Relaxed structures from a DFT study of Se on Te's site at the coherent twin boundary on (111) in CdTe (F-43m)

They can include metastable forms and reference structures, such as a clean host or a free molecule. Learned potentials proposed many of the starting structures, and made any amorphous part.

A guest at one site (Cd120SeTe119), relaxed in r2SCAN:
240
Lattice="13.9106 -8.0313 0 0 16.0625 0 0 0 37.8799" pbc="T T T"
Cd 9.275 0.001 -0.001
Cd 4.638 8.032 -0.001
Cd 0.002 0 0.137
Te 11.617 -4.051 2.832
Te 6.951 -4.011 2.83
Se 0.002 0.002 2.831
Te 4.595 0 2.833
Te 9.276 0.001 2.838
Te 2.298 3.98 2.832
Te 6.964 4.021 2.83
Te 11.614 4.054 2.832
Te 0.002 8.025 2.831
Te 4.639 8.032 2.838
Te 9.319 8.03 2.832
Te 2.3 12.085 2.832
Cd 2.203 -1.271 3.726
Cd 0.001 2.545 3.729
Cd 11.713 6.761 3.726
Cd 9.272 -5.352 3.767
Cd 11.597 -1.364 3.769
Cd 6.933 -1.327 3.768
Cd 4.643 2.681 3.768
Cd 9.296 2.693 3.769
Cd 2.318 6.667 3.769
Cd 6.981 6.705 3.768
Cd 0.001 10.706 3.767
Cd 4.619 10.725 3.769
Te 9.276 -5.353 6.608
Te 2.298 -1.325 6.574
Te 6.952 -1.333 6.608
Te 11.592 -1.344 6.609
Te 0.002 2.652 6.576
Te 4.639 2.678 6.609
Te 9.283 2.68 6.609
Te 2.322 6.687 6.608
Te 6.962 6.699 6.608
Te 11.616 6.706 6.574
Te 0.002 10.71 6.609
Te 4.632 10.711 6.609
Cd 4.619 -2.664 7.533
Cd 0.002 5.333 7.533
Cd 9.295 5.367 7.533
Cd 11.595 -6.694 7.561
Cd 9.269 -2.677 7.559
Cd 2.32 1.338 7.561
Cd 6.959 1.345 7.559
Cd 11.599 1.335 7.558
Cd 4.645 5.354 7.559
Cd 2.316 9.366 7.558
Cd 6.955 9.377 7.558
Cd 0.002 13.389 7.562
Te 11.593 -6.692 10.404
Te 4.63 -2.672 10.385
Te 9.271 -2.676 10.404
Te 2.32 1.339 10.404
Te 6.958 1.342 10.404
Te 11.594 1.335 10.404
Te 0.001 5.346 10.385
Te 4.641 5.355 10.404
Te 9.282 5.359 10.385
Te 2.318 9.367 10.404
Te 6.954 9.373 10.403
Te 0.001 13.385 10.405
Cd 6.948 -1.338 11.345
Cd 11.597 -1.345 11.345
Cd 9.278 2.684 11.345
Cd 2.315 6.687 11.345
Cd 6.964 6.693 11.345
Cd 4.634 10.715 11.345
Cd 9.273 -5.353 11.351
Cd 2.319 -1.338 11.353
Cd 0.001 2.677 11.353
Cd 4.639 2.678 11.351
Cd 11.593 6.694 11.353
Cd 0.001 10.707 11.351
Te 9.273 -5.354 14.191
Te 2.319 -1.338 14.192
Te 6.953 -1.339 14.186
Te 11.594 -1.34 14.186
Te 0 2.678 14.192
Te 4.637 2.678 14.191
Te 9.274 2.68 14.186
Te 2.317 6.691 14.186
Te 6.958 6.693 14.186
Te 11.592 6.693 14.192
Te 0 10.708 14.192
Te 4.636 10.711 14.186
Cd 6.954 -4.015 15.138
Cd 11.591 -4.015 15.14
Cd 0 0 15.14
Cd 4.637 0.001 15.14
Cd 9.274 0 15.131
Cd 2.319 4.016 15.14
Cd 6.956 4.017 15.138
Cd 11.592 4.015 15.14
Cd 0 8.03 15.138
Cd 4.637 8.032 15.131
Cd 9.273 8.032 15.14
Cd 2.319 12.046 15.14
Te 6.954 -4.015 17.979
Te 11.591 -4.015 17.98
Te -0.001 0 17.981
Te 4.637 0 17.98
Te 9.273 0 17.973
Te 2.318 4.016 17.98
Te 6.955 4.016 17.979
Te 11.591 4.015 17.981
Te -0.001 8.031 17.979
Te 4.636 8.031 17.973
Te 9.273 8.032 17.98
Te 2.318 12.046 17.98
Cd 11.591 -6.693 18.929
Cd 4.636 -2.677 18.928
Cd 9.272 -2.675 18.927
Cd 2.318 1.339 18.929
Cd 6.956 1.339 18.927
Cd 11.59 1.337 18.927
Cd -0.001 5.354 18.928
Cd 4.637 5.356 18.927
Cd 9.273 5.354 18.928
Cd 2.319 9.368 18.927
Cd 6.953 9.37 18.927
Cd -0.001 13.385 18.929
Te 11.591 -6.693 21.77
Te 4.635 -2.677 21.769
Te 9.272 -2.676 21.768
Te 2.317 1.338 21.77
Te 6.955 1.338 21.768
Te 11.59 1.338 21.768
Te -0.001 5.354 21.769
Te 4.636 5.355 21.768
Te 9.273 5.354 21.769
Te 2.318 9.369 21.768
Te 6.953 9.37 21.768
Te -0.001 13.385 21.77
Cd 9.272 -5.354 22.716
Cd 2.317 -1.339 22.718
Cd 6.954 -1.339 22.718
Cd 11.591 -1.339 22.718
Cd -0.001 2.677 22.718
Cd 4.636 2.677 22.716
Cd 9.273 2.677 22.718
Cd 2.317 6.692 22.718
Cd 6.955 6.693 22.718
Cd 11.591 6.692 22.718
Cd -0.001 10.707 22.716
Cd 4.635 10.708 22.718
Te 9.273 -5.355 25.557
Te 2.317 -1.339 25.559
Te 6.953 -1.34 25.559
Te 11.592 -1.339 25.559
Te -0.001 2.677 25.559
Te 4.635 2.676 25.557
Te 9.272 2.678 25.559
Te 2.316 6.692 25.559
Te 6.955 6.691 25.559
Te 11.591 6.692 25.559
Te -0.001 10.708 25.557
Te 4.636 10.709 25.559
Cd 6.956 -4.017 26.513
Cd 11.591 -4.017 26.512
Cd -0.001 0 26.511
Cd 4.635 0 26.512
Cd 9.272 -0.001 26.508
Cd 2.318 4.014 26.512
Cd 6.952 4.014 26.513
Cd 11.592 4.015 26.512
Cd -0.001 8.033 26.513
Cd 4.636 8.031 26.508
Cd 9.273 8.031 26.512
Cd 2.316 12.046 26.512
Te 6.961 -4.02 29.359
Te 11.593 -4.017 29.359
Te 0 -0.001 29.357
Te 4.636 -0.001 29.358
Te 9.273 -0.001 29.354
Te 2.317 4.015 29.359
Te 6.949 4.011 29.36
Te 11.592 4.016 29.358
Te 0 8.038 29.359
Te 4.637 8.031 29.354
Te 9.274 8.03 29.358
Te 2.318 12.047 29.358
Cd 9.279 -5.358 30.316
Cd 2.317 -1.338 30.309
Cd 6.956 -1.341 30.302
Cd 11.593 -1.338 30.302
Cd 0 2.675 30.309
Cd 4.631 2.673 30.317
Cd 9.272 2.676 30.302
Cd 2.317 6.694 30.302
Cd 6.954 6.691 30.302
Cd 11.593 6.693 30.308
Cd 0 10.714 30.316
Cd 4.638 10.708 30.302
Te 2.318 -1.338 33.15
Te 6.958 -1.341 33.142
Te 11.593 -1.336 33.142
Te 0 2.676 33.15
Te 9.271 2.676 33.142
Te 2.318 6.696 33.142
Te 6.953 6.69 33.142
Te 11.593 6.693 33.149
Te 4.64 10.707 33.142
Te 9.288 -5.362 33.158
Te 4.624 2.669 33.158
Te 0 10.724 33.158
Cd 11.607 -6.701 34.12
Cd 4.639 -2.678 34.089
Cd 9.277 -2.679 34.089
Cd 2.304 1.33 34.12
Cd 6.953 1.336 34.089
Cd 11.592 1.342 34.089
Cd 0.001 5.356 34.089
Cd 4.634 5.352 34.089
Cd 9.272 5.353 34.089
Cd 2.319 9.373 34.089
Cd 6.959 9.368 34.088
Cd 0 13.402 34.119
Te 4.637 -2.676 36.927
Te 9.276 -2.677 36.929
Te 6.956 1.337 36.929
Te 11.593 1.34 36.929
Te 0.002 5.353 36.928
Te 4.637 5.355 36.929
Te 9.277 5.356 36.927
Te 2.321 9.372 36.929
Te 6.957 9.369 36.929
Te 11.618 -6.707 36.965
Te 2.295 1.325 36.965
Te 0.001 13.414 36.964
Cd 6.955 -4.015 37.871
Cd 11.592 -4.017 37.873
Cd 4.637 0.003 37.875
Cd 2.322 4.014 37.874
Cd 6.958 4.017 37.871
Cd 11.597 4.016 37.874
Cd 0.001 8.031 37.871
Cd 9.276 8.035 37.874
Cd 2.317 12.048 37.874

A guest at one site (Cd120SeTe119), relaxed in r2SCAN:
240
Lattice="13.9106 -8.0313 0 0 16.0625 0 0 0 37.8799" pbc="T T T"
Te 6.957 -4.016 2.832
Te 11.593 -4.015 2.832
Te 0.001 0 2.833
Te 4.638 0 2.832
Te 9.274 0 2.836
Te 2.319 4.016 2.832
Te 6.955 4.015 2.832
Te 11.593 4.016 2.832
Te 0.001 8.032 2.832
Te 4.637 8.031 2.836
Te 9.274 8.031 2.832
Te 2.319 12.047 2.832
Cd 9.275 -5.355 3.781
Cd 2.319 -1.339 3.78
Cd 6.955 -1.339 3.782
Cd 11.594 -1.339 3.782
Cd 0.001 2.677 3.78
Cd 4.637 2.677 3.781
Cd 9.274 2.679 3.782
Cd 2.318 6.692 3.782
Cd 6.957 6.692 3.782
Cd 11.593 6.693 3.78
Cd 0.001 10.709 3.781
Cd 4.638 10.71 3.782
Te 9.276 -5.355 6.622
Te 2.318 -1.338 6.622
Te 6.952 -1.34 6.623
Te 11.596 -1.341 6.623
Te 0 2.677 6.621
Te 4.635 2.676 6.622
Te 9.274 2.681 6.623
Te 2.316 6.691 6.623
Te 6.959 6.691 6.623
Te 11.593 6.693 6.622
Te 0 10.711 6.621
Te 4.637 10.712 6.623
Cd 11.595 -6.694 7.576
Cd 4.633 -2.674 7.585
Cd 9.274 -2.676 7.57
Cd 2.317 1.338 7.576
Cd 6.956 1.339 7.57
Cd 11.592 1.338 7.57
Cd 0 5.349 7.585
Cd 4.638 5.355 7.571
Cd 9.278 5.357 7.585
Cd 2.319 9.369 7.571
Cd 6.955 9.37 7.57
Cd 0 13.388 7.576
Te 11.592 -6.693 10.423
Te 4.623 -2.669 10.432
Te 9.27 -2.676 10.416
Te 2.318 1.339 10.423
Te 6.957 1.341 10.416
Te 11.593 1.336 10.416
Te 0 5.339 10.432
Te 4.639 5.355 10.416
Te 9.287 5.362 10.432
Te 2.317 9.367 10.416
Te 6.953 9.372 10.416
Te 0 13.386 10.423
Cd 9.271 -5.353 11.365
Cd 2.303 -1.33 11.393
Cd 6.952 -1.337 11.363
Cd 11.591 -1.341 11.363
Cd -0.001 2.66 11.393
Cd 4.638 2.678 11.365
Cd 9.276 2.679 11.363
Cd 2.318 6.69 11.363
Cd 6.957 6.695 11.363
Cd 11.606 6.701 11.393
Cd -0.001 10.706 11.365
Cd 4.634 10.71 11.363
Te 9.275 -5.355 14.202
Te 2.293 -1.324 14.238
Te 6.954 -1.337 14.203
Te 11.591 -1.339 14.203
Te 0 2.649 14.238
Te 4.635 2.677 14.202
Te 9.275 2.677 14.203
Te 2.319 6.692 14.203
Te 6.955 6.695 14.203
Te 11.616 6.708 14.238
Te -0.001 10.711 14.202
Te 4.635 10.708 14.203
Cd 6.956 -4.016 15.145
Cd 11.596 -4.015 15.148
Cd 4.635 -0.003 15.148
Cd 2.314 4.016 15.148
Cd 6.954 4.015 15.144
Cd 11.589 4.019 15.148
Cd -0.001 8.033 15.144
Cd 9.275 8.028 15.148
Cd 2.32 12.05 15.148
Cd 9.273 0 15.153
Cd 4.636 8.031 15.153
Cd -0.001 0 15.291
Te 11.612 -4.052 17.986
Te 6.961 -4.019 17.984
Se -0.001 0 17.985
Te 4.594 0.002 17.986
Te 9.273 0 17.992
Te 2.298 3.979 17.986
Te 6.948 4.012 17.984
Te 11.613 4.052 17.986
Te -0.001 8.039 17.984
Te 4.636 8.032 17.992
Te 9.315 8.033 17.986
Te 2.296 12.083 17.986
Cd 11.708 -6.759 18.879
Cd 4.64 -2.679 18.922
Cd 9.293 -2.692 18.923
Cd 2.202 1.272 18.879
Cd 6.931 1.329 18.923
Cd 11.595 1.364 18.923
Cd 4.616 5.339 18.923
Cd -0.001 5.359 18.922
Cd 9.269 5.352 18.922
Cd 2.315 9.396 18.923
Cd 6.978 9.36 18.923
Cd -0.001 13.52 18.879
Te 11.613 -6.705 21.727
Te 2.296 1.326 21.727
Te 0 13.411 21.727
Te 4.636 -2.677 21.764
Te 9.28 -2.679 21.763
Te 6.95 1.334 21.763
Te 11.59 1.345 21.763
Te 0 5.354 21.764
Te 4.63 5.352 21.763
Te 9.273 5.354 21.764
Te 2.319 9.376 21.763
Te 6.96 9.365 21.763
Cd 9.293 -5.366 22.683
Cd 2.315 -1.337 22.71
Cd 6.957 -1.344 22.709
Cd 11.596 -1.334 22.709
Cd -0.001 2.674 22.71
Cd 4.617 2.666 22.683
Cd 9.267 2.678 22.709
Cd 2.314 6.697 22.709
Cd 6.953 6.687 22.709
Cd 11.595 6.694 22.71
Cd -0.001 10.731 22.683
Cd 4.642 10.709 22.709
Te 9.282 -5.359 25.53
Te 2.318 -1.339 25.548
Te 6.957 -1.341 25.549
Te 11.593 -1.336 25.549
Te 0 2.676 25.547
Te 4.629 2.672 25.53
Te 9.271 2.676 25.549
Te 2.317 6.695 25.549
Te 6.954 6.69 25.549
Te 11.592 6.693 25.547
Te 0 10.718 25.53
Te 4.64 10.708 25.549
Cd 6.965 -4.021 26.492
Cd 11.591 -4.015 26.497
Cd 0 0 26.5
Cd 4.638 0 26.497
Cd 9.273 0 26.5
Cd 2.319 4.016 26.497
Cd 6.946 4.01 26.492
Cd 11.592 4.014 26.497
Cd 0 8.042 26.492
Cd 4.637 8.031 26.5
Cd 9.273 8.031 26.497
Cd 2.318 12.045 26.497
Te 6.959 -4.018 29.34
Te 11.592 -4.016 29.343
Te 0 0 29.345
Te 4.638 0 29.343
Te 9.274 0 29.346
Te 2.319 4.016 29.343
Te 6.953 4.014 29.34
Te 11.593 4.015 29.343
Te 0 8.034 29.34
Te 4.637 8.031 29.346
Te 9.274 8.031 29.343
Te 2.319 12.046 29.343
Cd 9.275 -5.355 30.295
Cd 2.32 -1.339 30.292
Cd 6.956 -1.341 30.291
Cd 11.595 -1.338 30.291
Cd 0.001 2.678 30.292
Cd 4.637 2.676 30.295
Cd 9.272 2.678 30.291
Cd 2.317 6.694 30.291
Cd 6.956 6.69 30.291
Cd 11.592 6.692 30.292
Cd 0.001 10.709 30.295
Cd 4.639 10.709 30.291
Te 9.274 -5.355 33.135
Te 2.319 -1.339 33.133
Te 6.956 -1.339 33.132
Te 11.593 -1.339 33.132
Te 0.001 2.677 33.133
Te 4.638 2.677 33.134
Te 9.274 2.677 33.132
Te 2.319 6.693 33.132
Te 6.956 6.692 33.132
Te 11.592 6.692 33.133
Te 0.001 10.708 33.134
Te 4.638 10.708 33.132
Cd 11.593 -6.693 34.081
Cd 4.638 -2.677 34.082
Cd 9.275 -2.676 34.081
Cd 2.319 1.338 34.081
Cd 6.957 1.338 34.081
Cd 11.592 1.338 34.081
Cd 0.001 5.354 34.082
Cd 4.637 5.355 34.081
Cd 9.274 5.354 34.082
Cd 2.32 9.369 34.081
Cd 6.955 9.369 34.081
Cd 0.001 13.386 34.081
Te 11.593 -6.693 36.923
Te 4.638 -2.677 36.923
Te 9.275 -2.676 36.923
Te 2.319 1.338 36.923
Te 6.957 1.338 36.923
Te 11.592 1.338 36.923
Te 0.001 5.354 36.923
Te 4.638 5.355 36.923
Te 9.274 5.354 36.923
Te 2.32 9.369 36.923
Te 6.955 9.369 36.923
Te 0.001 13.385 36.923
Cd 6.957 -4.016 37.871
Cd 11.593 -4.016 37.871
Cd 0.001 0 37.872
Cd 4.638 0 37.871
Cd 9.275 0 37.875
Cd 2.319 4.016 37.871
Cd 6.956 4.015 37.871
Cd 11.593 4.015 37.871
Cd 0.001 8.032 37.871
Cd 4.638 8.031 37.875
Cd 9.274 8.031 37.871
Cd 2.319 12.047 37.871
